Relaxed structures: Fm-3m Al(100) on Fm-3m LiH(100)

1 cell of Al(100) on 1 of LiH(100), with [01-1] along [011]; the film is strained by +0.3% and +0.3% in the plane and −0.2% along its normal. The learned potential PET-MAD placed the film on the substrate, for up to three pairs of terminations. DFT then relaxed up to 6 Å on each side of the interface, with the rest of the substrate held and the rest of the film rigid, and the same atoms of each slab alone.

The interface (6 Al, 9 H and 9 Li atoms), relaxed in r2SCAN+rVV10:
24
Lattice="2.822 0 0 0 2.822 0 0 0 43.2" pbc="T T F"
H 1.411 1.412 7.451
Li 2.821 2.821 7.514
H 0.001 0.001 9.438
Li 1.409 1.412 9.434
Li 0 0 11.416
H 1.411 1.411 11.416
H 0 0 13.411
Li 1.411 1.411 13.411
Li 0 0 15.407
H 1.411 1.411 15.407
H 0 0 17.402
Li 1.411 1.411 17.402
Li 0.002 0 19.377
H 1.414 1.411 19.379
H 0.005 0.001 21.363
Li 1.416 1.411 21.352
Li 0.008 0.002 23.391
H 1.419 1.413 23.358
Al 1.426 1.417 25.85
Al 0.016 0.008 27.805
Al 1.428 1.419 29.721
Al 0.017 0.008 31.742
Al 1.426 1.418 33.751
Al 0.015 0.005 35.775

The slab of Fm-3m LiH(100) alone (9 H and 9 Li atoms), relaxed in r2SCAN+rVV10:
18
Lattice="2.822 0 0 0 2.822 0 0 0 30.24" pbc="T T F"
H 1.411 1.412 7.183
Li 2.821 2.821 7.246
H 0.001 0.001 9.17
Li 1.409 1.412 9.166
Li 0 0 11.148
H 1.411 1.411 11.148
H 0 0 13.143
Li 1.411 1.411 13.143
Li 0 0 15.139
H 1.411 1.411 15.139
H 0 0 17.134
Li 1.411 1.411 17.134
Li 2.821 0 19.101
H 1.414 1.41 19.1
Li 1.411 1.409 21.082
H 0.003 2.821 21.079
Li 0.001 2.82 22.998
H 1.414 1.409 23.057

The strained slab of Fm-3m Al(100) alone (6 Al atoms), relaxed in r2SCAN+rVV10:
6
Lattice="2.822 0 0 0 2.822 0 0 0 24" pbc="T T F"
Al 1.431 1.419 7.122
Al 0.019 0.009 9.064
Al 1.431 1.419 10.973
Al 0.019 0.009 13.007
Al 1.428 1.418 15.015
Al 0.017 0.005 17.04
